Relaxed structures from a DFT study of these cases:
- the sublimation SnCl2(s) → SnCl2(g); chain structure, 4 formula units per primitive cell
- the sublimation 2 SnCl2(s) → Sn2Cl4(g); chain structure, 4 formula units per primitive cell
- gaseous SnCl2 in the saturated vapor over solid SnCl2; chain structure, 4 formula units per primitive cell
- gaseous Sn2Cl4 in the saturated vapor over solid SnCl2; chain structure, 4 formula units per primitive cell
- gaseous Sn2Cl4, the dimer of SnCl2; 4 formula units per primitive cell

They can include metastable forms, forms that only their symmetry keeps from distorting, and reference structures, such as a clean host or a free molecule. Many lattices were held, and may come from another functional.

The crystal (SnCl2), relaxed in rev-vdW-DF2 with the lattice free:
{"group": "Pnma", "cell": {"a": 7.736, "b": 4.382, "c": 9.241}, "sites": [["Cl", "4c", 0.0195, 0.25, 0.345], ["Cl", "4c", 0.1426, 0.25, 0.9203], ["Sn", "4c", 0.2323, 0.25, 0.5767]]}

A free molecule (2 Cl and 1 Sn atoms), relaxed in rev-vdW-DF2:
3
pbc="F F F"
Cl 1.123 -0.288 1.485
Cl -1.257 1.108 -0.861
Sn 0.134 -0.82 -0.624

A free molecule (4 Cl and 2 Sn atoms), relaxed in rev-vdW-DF2:
6
pbc="F F F"
Cl 2.056 -1.747 -0.109
Cl 0.478 1.405 -1.278
Cl 0.112 1.209 2.412
Cl -1.6 -1.126 0.087
Sn 0.353 -1.201 -1.691
Sn -1.399 1.461 0.58

A free molecule (4 Cl and 2 Sn atoms), relaxed in rev-vdW-DF2:
6
pbc="F F F"
Cl -1.52 0.65 -0.828
Cl 1.274 0.498 1.244
Cl 1.792 1.364 -2.316
Cl -1.116 -2.187 1.345
Sn -1.273 0.201 1.731
Sn 0.844 -0.525 -1.177
